Relaxed structures from a DFT study of interstitial H in amorphous InGaZnO4 (cooled at 3 K/ps)

They can include metastable forms and reference structures, such as a clean host or a free molecule. Learned potentials proposed many of the starting structures, and made any amorphous part.

A periodic cell (Ga24HIn24O96Zn24, charge +1), relaxed in HSE06:
169
Lattice="12.854 0 0 0 12.854 0 0 0 12.854" pbc="T T T"
In 3.43 3.988 0.019
O 0.218 7.867 0.112
In 6.082 11.817 0.401
O 12.649 2.383 0.489
O 5.102 2.782 0.702
O 1.792 12.811 0.732
Zn 1.28 6.216 0.811
In 11.676 11.609 0.762
O 9.993 12.838 0.783
Ga 11.98 4.06 0.857
O 10.532 9.937 0.945
Ga 1.742 8.878 1.011
O 7.85 10.787 0.993
O 10.294 7.159 1.098
In 3.652 0.93 1.197
O 7.347 6.9 1.17
Ga 11.661 8.504 1.181
In 5.494 6.011 1.304
O 0.342 10.147 1.253
O 7.893 2.662 1.377
Zn 9.732 1.748 1.485
O 2.509 2.696 1.55
Zn 8.66 4.516 1.601
O 3.442 5.299 1.728
In 7.054 8.896 1.693
O 10.477 3.612 1.84
O 2.88 10.15 1.818
O 0.228 5.062 1.908
O 5.507 0.43 2.054
In 0.781 1.587 2.108
O 4.898 7.892 2.136
O 1.754 7.482 2.3
O 5.747 10.488 2.41
O 12.507 12.618 2.467
In 6.09 2.612 2.572
Zn 9.018 10.888 2.581
In 1.4 11.371 2.635
O 6.061 4.733 2.838
Ga 4.274 9.523 2.778
Zn 2.701 4.026 3.044
Zn 3.413 6.836 3.039
O 2.394 0.346 3.091
O 11.856 8.234 3.085
O 8.635 8.923 3.099
In 9.99 7.025 3.227
O 8.664 5.432 3.338
O 10.269 1.242 3.383
Zn 6.109 12.094 3.536
In 0.322 6.34 3.66
O 0.017 2.534 3.799
O 4.146 2.6 3.86
In 11.057 3.585 3.898
O 7.98 12.113 3.886
Ga 11.372 12.716 3.917
O 10.53 11.014 4.007
Ga 7.003 5.69 4.108
O 11.347 5.597 4.169
Ga 3.473 0.884 4.422
O 6.848 2.084 4.4
O 0.537 10.425 4.392
O 3.716 9.387 4.523
Ga 11.566 9.461 4.508
O 1.753 4.654 4.621
O 6.718 7.455 4.643
In 8.668 1.304 4.66
H 4.406 3.06 4.67
O 3.944 6.315 4.756
O 4.564 12.32 4.753
Zn 8.28 8.524 4.987
Zn 1.869 9.125 5.142
O 1.206 7.361 5.234
O 10.205 7.957 5.211
Zn 1.107 2.851 5.385
Zn 8.892 11.373 5.434
O 12.168 0.169 5.535
O 9.961 2.939 5.528
O 6.745 4.9 5.742
In 4.918 7.947 5.698
O 2.477 1.462 5.812
Ga 2.437 6.066 5.871
Zn 6.523 3.007 6.028
Ga 4.03 11.16 6.077
O 9.22 0.183 6.269
O 11.732 9.871 6.36
In 0.28 11.435 6.39
Zn 11.242 1.579 6.478
O 8.571 9.797 6.51
O 5.298 9.935 6.514
O 2.281 10.622 6.586
Zn 10.534 6.728 6.701
O 0.111 2.638 7.113
O 4.983 2.611 7.1
O 3.467 7.253 7.146
Ga 3.575 1.513 7.299
Ga 6.939 5.823 7.292
O 11.325 5.115 7.37
O 1.504 5.433 7.387
O 6.29 7.589 7.461
Ga 10.261 9.667 7.472
O 4.005 12.535 7.479
O 7.692 2.713 7.621
In 9.576 3.897 7.579
O 8.723 5.855 7.656
Ga 0.065 4.383 7.821
In 6.851 9.771 7.788
Zn 8.511 0.862 7.912
O 10.301 2.005 8.055
O 10.256 8.026 8.289
O 6.96 11.904 8.266
O 0.578 12.026 8.439
O 10.216 11.149 8.511
O 2.577 2.301 8.578
O 5.85 5.077 8.612
Zn 1.786 7.007 8.556
In 4.73 6.919 8.807
In 2.332 10.81 8.794
In 0.752 1.437 8.943
In 6.049 2.94 8.913
Ga 5.285 12.286 8.853
O 1.916 8.832 9.173
Zn 8.733 7.066 9.301
O 5.138 1.098 9.621
O 0.579 3.954 9.61
Zn 2.679 4.024 9.552
O 4.278 10.91 9.584
Zn 8.528 11.471 9.569
O 3.13 5.927 9.728
O 7.597 9.626 9.67
O 9.84 3.865 9.808
O 8.757 0.683 9.861
Ga 10.132 2.001 9.909
O 11.869 1.053 9.984
Zn 11.301 7.848 9.975
In 11.623 11.567 9.986
O 0.188 6.846 10.088
O 7.083 6.952 10.299
O 2.042 0.547 10.536
O 4.797 8.255 10.457
O 12.015 9.581 10.5
Ga 3.74 1.233 10.832
O 6.748 3.449 10.78
Ga 0.36 5.228 10.941
Zn 6.433 5.309 10.938
O 9.922 6.766 10.908
In 0.952 8.721 11.028
Ga 6.646 8.693 10.981
O 3.519 3.032 11.067
Ga 3.965 9.824 11.201
O 2.188 10.641 11.178
O 9.728 11.474 11.219
Ga 10.022 4.914 11.251
Zn 3.472 6.732 11.5
O 10.051 1.892 11.83
O 12.565 12.225 11.849
Ga 9.128 0.247 11.916
Zn 11.983 1.364 11.927
Ga 1.601 12.232 11.886
O 11.741 4.749 11.999
O 1.838 5.297 12.086
O 5.563 10.08 12.119
O 4.912 5.576 12.217
O 4.355 0.162 12.256
O 7.326 0.358 12.291
O 2.758 8.402 12.28
O 8.049 8.594 12.259
In 6.802 2.316 12.426
Zn 9.124 10.158 12.47
O 8.714 5.095 12.556
Ga 8.85 6.981 12.75

A periodic cell (Ga24HIn24O96Zn24, charge -1), relaxed in r2SCAN:
169
Lattice="12.854 0 0 0 12.854 0 0 0 12.854" pbc="T T T"
In 3.445 4.004 0.008
O 0.249 7.91 0.131
In 6.05 11.784 0.429
O 12.577 2.361 0.534
O 5.122 2.762 0.625
O 1.769 0.002 0.747
Ga 11.945 4.069 0.866
Zn 1.409 6.181 0.881
O 10.586 9.945 0.925
In 11.793 11.609 0.882
O 7.808 10.678 0.996
O 9.963 12.728 0.984
O 7.386 6.99 1.128
O 10.309 7.157 1.078
Ga 1.764 8.911 1.051
In 3.668 0.977 1.21
In 5.498 6.089 1.225
Ga 11.68 8.489 1.204
O 7.906 2.626 1.343
O 0.401 10.163 1.432
Zn 9.729 1.743 1.535
O 2.511 2.772 1.493
Zn 8.589 4.51 1.602
O 3.467 5.366 1.726
O 10.432 3.63 1.839
O 2.958 10.221 1.75
O 0.154 5.134 1.876
In 7.043 8.88 1.944
O 5.545 0.359 2.001
O 4.948 7.944 2.05
In 0.848 1.63 2.125
O 1.775 7.488 2.315
In 6.066 2.627 2.546
Zn 9.068 11.018 2.49
O 12.613 12.632 2.568
O 6.183 4.778 2.675
O 5.786 10.476 2.698
Ga 4.265 9.531 2.783
In 1.551 11.392 2.845
O 2.521 0.449 3.074
Zn 3.445 6.929 3.14
O 11.853 8.208 3.105
Zn 3.036 4.047 3.179
In 10.021 7.013 3.243
O 8.749 8.973 3.151
O 8.698 5.423 3.341
O 10.315 1.29 3.418
Zn 6.134 12.191 3.623
O 4.296 2.669 3.715
In 0.358 6.289 3.689
O 12.851 2.524 3.808
O 8.04 12.185 3.828
In 11.044 3.578 3.901
O 10.557 11.047 3.982
Ga 11.416 12.756 3.959
Ga 7.007 5.687 4.051
O 11.36 5.585 4.241
O 6.984 2.247 4.336
O 3.562 8.819 4.306
Ga 3.65 1.099 4.376
O 6.718 7.492 4.495
Ga 11.563 9.47 4.514
O 0.489 10.342 4.47
H 2.962 11.246 4.497
O 1.746 4.641 4.592
In 8.697 1.336 4.718
O 4.011 6.107 4.769
Zn 8.289 8.509 5.004
O 4.872 12.723 4.999
O 1.205 7.29 5.307
O 10.188 7.925 5.25
Zn 1.857 9.078 5.251
Zn 8.927 11.354 5.348
Zn 1.108 2.858 5.358
O 12.202 0.166 5.59
O 10.008 2.941 5.583
O 2.476 1.507 5.733
O 6.714 4.923 5.686
In 4.911 7.876 5.657
Zn 6.286 3.031 5.899
Ga 2.468 5.98 5.876
Ga 3.885 11.347 5.925
O 9.264 0.132 6.27
O 5.13 9.993 6.316
O 11.624 9.881 6.388
Zn 11.257 1.556 6.525
O 8.502 9.825 6.481
In 0.246 11.38 6.453
Zn 10.535 6.693 6.701
O 2.195 10.502 6.689
O 0.099 2.631 7.113
O 4.937 2.594 7.139
O 3.473 7.212 7.144
Ga 6.934 5.814 7.247
Ga 3.494 1.531 7.257
O 1.543 5.367 7.427
O 6.29 7.617 7.371
O 7.653 2.697 7.498
O 11.309 5.121 7.467
Ga 10.158 9.677 7.496
O 3.797 12.525 7.523
In 9.546 3.853 7.586
O 8.715 5.833 7.631
In 6.692 9.88 7.656
Zn 8.426 0.829 7.85
Ga 0.059 4.364 7.841
O 10.276 1.956 8.08
O 6.854 11.99 8.122
O 10.197 8.021 8.293
Zn 1.816 6.994 8.542
O 0.512 12.017 8.509
O 2.534 2.308 8.574
O 5.855 5.059 8.563
O 10.134 11.145 8.557
In 4.774 6.92 8.81
In 2.327 10.801 8.81
Ga 5.198 12.312 8.808
In 6.075 2.902 8.878
In 0.705 1.438 8.971
O 1.941 8.79 9.219
Zn 8.71 7.05 9.273
Zn 2.678 4.035 9.508
O 5.122 1.094 9.637
O 0.559 3.921 9.638
O 7.444 9.736 9.568
O 4.291 10.892 9.588
Zn 8.433 11.512 9.581
O 3.146 5.923 9.721
O 8.609 0.669 9.796
O 9.748 3.772 9.844
Ga 10.028 1.902 9.934
Zn 11.284 7.815 9.949
O 11.808 1.038 10.03
In 11.59 11.548 10.012
O 0.169 6.823 10.082
O 7.006 6.965 10.167
O 4.779 8.266 10.46
O 11.984 9.546 10.491
O 2 0.581 10.557
O 6.779 3.449 10.743
Ga 3.716 1.256 10.838
O 9.919 6.698 10.847
Zn 6.453 5.305 10.89
Ga 6.638 8.729 10.924
O 3.523 3.065 11.03
Ga 0.341 5.214 10.958
In 0.935 8.699 11.05
Ga 9.983 4.871 11.241
Ga 3.945 9.826 11.226
O 2.165 10.656 11.18
O 9.688 11.465 11.246
Zn 3.462 6.756 11.479
Zn 11.985 1.355 11.943
O 9.995 1.768 11.891
O 12.548 12.205 11.891
Ga 1.604 12.253 11.916
O 11.707 4.703 11.985
O 8.169 8.558 12.006
Ga 9.134 0.131 12.119
O 1.83 5.322 12.084
O 4.925 5.591 12.15
O 5.554 10.072 12.132
O 4.302 0.147 12.242
O 7.324 0.294 12.312
O 2.782 8.42 12.298
In 6.838 2.281 12.38
O 8.668 5.101 12.547
Zn 9.148 10.087 12.488
Ga 8.86 6.998 12.734

A periodic cell (Ga24HIn24O96Zn24, charge -1), relaxed in HSE06:
169
Lattice="12.854 0 0 0 12.854 0 0 0 12.854" pbc="T T T"
In 3.514 3.974 0.017
O 0.218 7.939 0.147
In 6.041 11.811 0.247
O 12.552 2.353 0.557
O 5.182 2.744 0.649
O 1.864 12.688 0.754
Ga 11.965 4.079 0.863
O 10.594 9.915 0.867
In 11.767 11.583 0.866
O 9.899 12.679 0.937
Zn 1.576 6.031 0.998
O 7.693 10.656 1.031
O 10.262 7.123 1.14
Ga 1.72 8.883 1.073
In 3.698 0.919 1.158
O 2.503 2.602 1.178
O 7.346 7.053 1.175
Ga 11.616 8.431 1.193
O 7.913 2.664 1.331
In 5.475 6.148 1.268
Zn 9.755 1.761 1.419
O 0.402 10.19 1.439
Zn 8.658 4.531 1.576
O 10.449 3.648 1.811
O 3.457 5.339 1.767
O 2.966 10.159 1.808
O 5.504 0.184 1.91
O 0.204 5.069 1.903
In 0.905 1.729 2.125
O 4.899 7.977 2.06
In 7.076 8.887 2.142
O 1.718 7.467 2.335
Zn 9.002 11.4 2.319
In 6.096 2.706 2.548
O 12.621 12.736 2.456
In 1.577 11.486 2.676
O 6.061 4.83 2.756
Ga 4.277 9.556 2.873
O 2.517 0.492 3.071
O 11.791 8.277 3.131
O 5.863 10.318 3.114
Zn 3.416 7.04 3.151
O 8.668 5.407 3.313
O 8.801 8.928 3.26
O 10.274 1.371 3.36
In 9.992 7.027 3.363
O 4.289 2.676 3.632
Zn 3.415 4.377 3.593
Zn 6.119 12.188 3.593
In 0.364 6.246 3.706
O 12.813 2.473 3.83
O 10.592 11.228 3.802
O 8.034 12.291 3.788
Ga 11.484 0.078 3.879
In 11.015 3.566 3.879
Ga 7.019 5.68 4.078
O 11.372 5.557 4.17
Ga 11.694 9.755 4.241
O 7.008 2.315 4.326
O 3.534 8.754 4.348
Ga 3.654 1.136 4.359
O 0.581 10.497 4.377
O 6.624 7.473 4.468
H 3.108 11.21 4.495
In 8.698 1.361 4.717
O 1.707 4.648 4.686
O 3.928 6.023 4.731
O 4.911 12.81 4.987
Zn 8.199 8.46 5.071
Zn 1.828 9.12 5.235
Zn 8.975 11.367 5.236
O 1.181 7.321 5.286
Zn 1.086 2.859 5.37
O 9.87 7.589 5.41
O 12.173 0.189 5.57
O 10.009 2.945 5.593
O 2.504 1.56 5.722
O 6.749 4.936 5.729
In 4.898 7.858 5.672
Zn 6.34 3.029 5.94
Ga 2.389 6.017 5.928
Ga 3.947 11.384 5.893
O 11.553 9.909 6.146
O 9.215 0.127 6.248
O 8.494 9.881 6.435
O 5.105 9.987 6.366
In 0.204 11.404 6.422
Zn 11.248 1.582 6.534
O 2.12 10.524 6.667
Zn 10.43 6.565 6.841
O 4.924 2.645 7.131
O 3.483 7.167 7.109
Ga 3.513 1.544 7.245
O 0.105 2.603 7.162
Ga 6.928 5.809 7.303
O 6.275 7.602 7.367
Ga 10.171 9.625 7.366
O 11.275 5.022 7.546
O 1.463 5.402 7.461
O 3.827 12.538 7.468
O 7.632 2.648 7.564
In 6.709 9.889 7.629
In 9.507 3.801 7.654
O 8.667 5.75 7.805
Zn 8.429 0.778 7.888
Ga 0.045 4.326 7.907
O 10.245 1.911 8.096
O 6.877 11.976 8.174
O 10.201 8.039 8.294
O 10.208 11.068 8.495
O 0.509 12.005 8.486
O 2.545 2.269 8.589
O 5.804 5.059 8.578
Zn 1.749 6.955 8.624
In 4.74 6.912 8.802
In 2.299 10.734 8.758
Ga 5.188 12.296 8.781
In 6.023 2.921 8.894
In 0.734 1.379 8.963
O 1.948 8.757 9.235
Zn 8.696 7.1 9.337
Zn 2.675 4.015 9.547
O 7.454 9.665 9.522
O 4.255 10.878 9.52
Zn 8.513 11.389 9.536
O 5.102 1.086 9.58
O 0.589 3.93 9.69
O 3.139 5.918 9.728
O 8.741 0.582 9.87
O 9.79 3.739 9.902
Zn 11.295 7.835 9.94
O 11.846 1.023 10.028
Ga 10.1 1.895 9.956
In 11.596 11.516 9.998
O 0.18 6.824 10.121
O 6.966 6.954 10.178
O 4.749 8.248 10.438
O 12.037 9.549 10.452
O 1.978 0.624 10.615
O 6.793 3.445 10.736
Ga 3.714 1.274 10.801
O 9.947 6.717 10.838
Zn 6.433 5.298 10.915
Ga 6.616 8.712 10.907
O 3.645 3.089 10.998
Ga 0.369 5.227 11.007
In 0.938 8.692 11.08
O 2.163 10.647 11.12
Ga 10 4.913 11.245
Ga 3.919 9.81 11.16
O 9.692 11.377 11.235
Zn 3.451 6.745 11.494
Ga 9.13 0.122 11.948
Zn 12.047 1.332 11.946
O 10.051 1.736 11.931
Ga 1.61 12.215 11.902
O 12.552 12.187 11.892
O 11.719 4.733 12.002
O 8.159 8.538 11.973
O 5.544 10.09 12.022
O 1.875 5.318 12.105
O 4.343 0.157 12.164
O 4.93 5.601 12.205
O 7.348 0.334 12.276
O 2.756 8.425 12.306
In 6.865 2.31 12.384
O 8.658 5.144 12.534
Zn 9.085 10.07 12.543
Ga 8.813 7.022 12.8

A periodic cell (Ga24HIn24O96Zn24, charge -1), relaxed in r2SCAN:
169
Lattice="12.854 0 0 0 12.854 0 0 0 12.854" pbc="T T T"
In 3.376 4.007 0.014
O 0.257 7.812 0.155
O 12.69 2.499 0.441
In 6.126 11.687 0.481
O 10.618 9.696 0.575
O 1.951 12.817 0.701
O 5.023 2.871 0.797
Ga 11.92 4.141 0.81
O 9.935 12.762 0.789
Zn 1.409 6.182 0.902
In 11.581 11.481 0.903
Ga 1.739 8.915 1.044
O 7.913 10.667 1.028
O 10.252 6.957 1.135
Ga 11.591 8.28 1.106
In 3.694 1.044 1.241
O 7.769 2.65 1.22
Zn 9.585 1.787 1.288
In 5.457 5.988 1.337
O 7.401 6.743 1.295
O 0.406 10.219 1.275
Zn 8.524 4.498 1.505
O 2.491 2.799 1.568
O 10.378 3.672 1.688
O 3.393 5.364 1.768
In 7.08 8.785 1.794
O 2.964 10.188 1.752
O 0.153 5.133 1.883
O 5.57 0.368 1.996
O 4.934 7.919 2.099
In 0.78 1.804 2.155
O 1.767 7.539 2.351
O 12.583 12.842 2.354
O 5.817 10.473 2.472
In 1.509 11.534 2.518
In 6.116 2.637 2.628
Zn 8.967 10.86 2.656
Ga 4.298 9.546 2.777
O 6.022 4.752 2.886
O 11.811 8.217 3.048
O 2.411 0.482 3.125
Zn 3.417 6.91 3.082
O 8.699 8.886 3.138
O 10.069 1.425 3.205
Zn 3.104 4.007 3.202
O 10.832 11.104 3.213
O 8.714 5.243 3.344
In 9.98 6.953 3.339
Zn 6.154 12.139 3.541
Ga 11.265 0.075 3.635
In 0.341 6.328 3.675
O 4.287 2.567 3.791
In 10.792 3.617 3.796
O 12.67 2.505 3.888
O 8.024 12.007 3.971
Ga 7.058 5.647 4.113
Ga 11.813 9.768 4.115
O 11.388 5.545 4.199
O 0.692 10.512 4.244
Ga 3.65 0.985 4.356
O 7.003 2.097 4.367
O 6.673 7.436 4.516
O 3.741 9.364 4.514
O 1.804 4.698 4.574
O 4.585 12.31 4.72
In 8.771 1.213 4.812
O 3.967 6.291 4.754
Zn 8.201 8.498 5.019
O 1.236 7.386 5.239
Zn 1.849 9.183 5.2
Zn 0.992 3.105 5.305
O 9.869 7.616 5.331
O 11.162 0.126 5.452
O 9.913 2.959 5.576
O 6.856 4.864 5.748
In 4.942 7.928 5.69
O 2.5 1.472 5.808
Zn 8.045 11.421 5.805
H 1.802 0.769 5.936
Ga 2.462 6.096 5.891
Zn 6.466 2.952 5.96
O 11.586 10.016 5.977
Ga 4.077 11.082 6.023
In 0.08 11.79 6.262
Zn 11.346 1.772 6.438
O 5.499 9.962 6.385
O 7.989 0.282 6.454
O 8.473 9.756 6.544
O 2.406 10.486 6.6
Zn 10.416 6.652 6.825
O 0.14 2.679 7.037
O 4.974 2.593 7.091
O 3.48 7.241 7.166
Ga 6.961 5.736 7.328
Ga 10.28 9.691 7.262
Ga 3.67 1.431 7.411
O 1.504 5.411 7.381
O 6.272 7.512 7.442
O 4.066 12.465 7.434
O 11.3 5.087 7.464
In 9.538 3.902 7.631
O 7.647 2.889 7.681
Ga 0.057 4.378 7.86
O 8.688 5.881 7.873
In 6.808 9.562 7.915
O 10.275 1.935 8.035
Zn 8.435 1.058 8.053
O 10.31 8.107 8.213
O 10.237 11.135 8.406
O 5.737 5.018 8.506
O 2.524 2.231 8.562
Zn 1.77 6.963 8.573
O 6.864 11.578 8.598
O 0.479 11.896 8.646
In 2.224 10.685 8.71
In 0.743 1.246 8.931
In 5.974 2.976 8.936
In 4.74 6.82 8.86
Ga 5.201 12.18 8.929
O 1.928 8.733 9.253
Zn 8.593 7.28 9.377
O 5.004 1.072 9.506
Zn 2.626 3.992 9.518
Zn 8.594 11.474 9.475
O 0.57 3.941 9.626
O 4.115 10.882 9.638
O 3.082 5.885 9.747
O 7.748 9.201 9.697
O 9.857 3.817 9.816
O 8.767 0.694 9.903
Ga 10.187 1.977 9.947
Zn 11.263 7.842 9.895
O 11.872 1.073 10.047
In 11.617 11.486 10.003
O 0.135 6.817 10.065
O 6.904 6.789 10.357
O 4.735 8.253 10.441
O 11.982 9.514 10.516
O 2.004 0.532 10.612
Ga 3.672 1.271 10.809
O 6.657 3.3 10.843
Ga 0.331 5.223 10.948
O 9.852 6.828 10.904
O 3.511 3.078 11.021
Ga 6.55 8.558 11.037
In 0.906 8.665 11.084
O 9.665 11.393 11.143
Ga 9.967 4.968 11.177
Zn 6.618 5.149 11.223
Ga 3.867 9.782 11.241
O 2.096 10.571 11.29
Zn 3.464 6.705 11.504
Ga 9.13 0.174 11.909
O 10.056 1.836 11.892
Ga 1.506 12.18 11.924
Zn 11.989 1.312 12.025
O 11.666 4.822 11.957
O 12.486 12.203 11.952
O 1.802 5.303 12.098
O 5.511 10.06 12.104
O 4.592 0.505 12.239
O 4.896 5.557 12.247
O 7.331 0.167 12.259
O 2.773 8.351 12.325
In 6.464 2.008 12.404
O 8.551 5.087 12.405
O 7.901 8.505 12.363
Zn 9.06 10.061 12.39
Ga 8.808 6.935 12.786

A periodic cell (Ga24HIn24O96Zn24, charge -1), relaxed in HSE06:
169
Lattice="12.854 0 0 0 12.854 0 0 0 12.854" pbc="T T T"
In 3.375 4 0.031
O 0.247 7.829 0.163
O 12.683 2.489 0.453
In 6.136 11.686 0.457
O 10.63 9.719 0.578
O 1.965 12.81 0.707
O 5.021 2.86 0.81
Ga 11.925 4.131 0.816
O 9.96 12.774 0.768
Zn 1.394 6.192 0.893
In 11.594 11.49 0.899
Ga 1.735 8.915 1.049
O 7.907 10.672 1.022
O 10.229 6.986 1.133
Ga 11.579 8.291 1.108
In 3.7 1.036 1.238
O 7.759 2.65 1.229
Zn 9.576 1.785 1.293
In 5.441 5.998 1.349
O 7.36 6.781 1.254
O 0.412 10.233 1.274
Zn 8.536 4.493 1.508
O 2.493 2.778 1.562
O 10.387 3.669 1.701
O 3.394 5.351 1.778
In 7.078 8.797 1.779
O 2.951 10.174 1.778
O 0.145 5.142 1.875
O 5.565 0.347 1.971
In 0.788 1.786 2.145
O 4.919 7.908 2.111
O 1.756 7.533 2.348
O 5.812 10.455 2.445
O 12.582 12.84 2.358
In 1.508 11.532 2.517
In 6.111 2.65 2.634
Zn 8.959 10.853 2.661
Ga 4.3 9.536 2.777
O 6.026 4.76 2.881
O 11.797 8.23 3.045
O 2.408 0.471 3.125
Zn 3.405 6.904 3.088
O 8.676 8.887 3.133
O 10.057 1.422 3.202
Zn 3.105 3.996 3.205
O 10.827 11.108 3.207
O 8.693 5.286 3.322
In 9.982 6.956 3.333
Zn 6.149 12.122 3.514
Ga 11.249 0.074 3.62
In 0.341 6.326 3.668
O 4.285 2.544 3.783
In 10.819 3.611 3.794
O 12.683 2.515 3.859
O 8.015 12.012 3.965
Ga 7.05 5.66 4.114
Ga 11.817 9.781 4.104
O 11.39 5.543 4.165
O 0.691 10.518 4.234
Ga 3.647 0.966 4.353
O 6.998 2.112 4.368
O 6.66 7.435 4.541
O 3.754 9.347 4.511
O 1.8 4.706 4.565
O 4.586 12.296 4.708
In 8.765 1.238 4.803
O 3.951 6.297 4.769
Zn 8.2 8.492 5.015
O 1.231 7.394 5.218
Zn 1.857 9.197 5.187
Zn 0.986 3.117 5.294
O 9.855 7.593 5.316
O 11.136 0.146 5.43
O 9.913 2.971 5.557
O 6.849 4.877 5.747
In 4.932 7.923 5.699
O 2.528 1.458 5.818
Zn 8.087 11.436 5.793
Ga 2.446 6.111 5.892
H 1.83 0.772 5.961
Zn 6.45 2.973 5.962
O 11.572 10.031 5.959
Ga 4.104 11.081 6.027
In 0.045 11.826 6.252
O 8.031 0.292 6.447
Zn 11.346 1.786 6.43
O 5.509 9.949 6.386
O 8.487 9.766 6.539
O 2.455 10.461 6.605
Zn 10.415 6.663 6.829
O 0.14 2.7 7.01
O 4.976 2.604 7.118
O 3.476 7.241 7.172
Ga 6.952 5.74 7.328
Ga 10.292 9.694 7.261
Ga 3.684 1.429 7.43
O 1.477 5.431 7.368
O 4.104 12.472 7.418
O 11.295 5.085 7.46
O 6.257 7.508 7.452
In 9.541 3.92 7.643
O 7.649 2.916 7.686
Ga 0.053 4.375 7.855
O 8.679 5.886 7.872
In 6.825 9.556 7.898
Zn 8.453 1.101 8.035
O 10.283 1.97 8.03
O 10.345 8.114 8.201
O 10.261 11.127 8.415
O 5.742 5.024 8.516
O 2.5 2.197 8.563
Zn 1.763 6.951 8.596
O 6.853 11.554 8.618
In 2.225 10.647 8.68
O 0.504 11.854 8.738
In 0.769 1.163 8.95
In 5.986 2.986 8.94
In 4.726 6.816 8.853
Ga 5.195 12.171 8.932
O 1.923 8.729 9.274
Zn 8.579 7.257 9.391
O 4.99 1.071 9.492
Zn 2.601 3.971 9.547
Zn 8.61 11.514 9.451
O 0.565 3.972 9.622
O 4.082 10.895 9.637
O 3.087 5.873 9.745
O 7.737 9.159 9.667
O 9.851 3.82 9.826
O 8.782 0.702 9.883
Ga 10.204 1.983 9.937
Zn 11.266 7.837 9.896
O 11.888 1.086 10.034
In 11.623 11.454 10.024
O 0.142 6.826 10.09
O 6.904 6.771 10.395
O 4.739 8.249 10.433
O 11.983 9.5 10.544
O 2.018 0.53 10.644
Ga 3.681 1.271 10.815
O 6.623 3.284 10.857
O 9.854 6.817 10.898
O 3.492 3.069 11.043
Ga 0.33 5.229 10.958
Ga 6.554 8.547 11.023
In 0.91 8.67 11.099
O 9.665 11.405 11.133
Ga 9.969 4.966 11.189
Zn 6.596 5.135 11.249
Ga 3.866 9.774 11.234
O 2.11 10.549 11.348
Zn 3.462 6.689 11.504
Ga 9.139 0.183 11.898
O 10.065 1.835 11.873
Ga 1.516 12.166 11.934
Zn 11.992 1.311 12.017
O 11.668 4.814 11.964
O 12.497 12.203 11.951
O 1.801 5.289 12.105
O 5.508 10.071 12.087
O 4.606 0.517 12.239
O 7.345 0.181 12.262
O 4.882 5.542 12.274
O 2.764 8.326 12.333
O 7.916 8.521 12.335
In 6.457 2.003 12.422
O 8.561 5.093 12.419
Zn 9.073 10.074 12.393
Ga 8.792 6.944 12.778
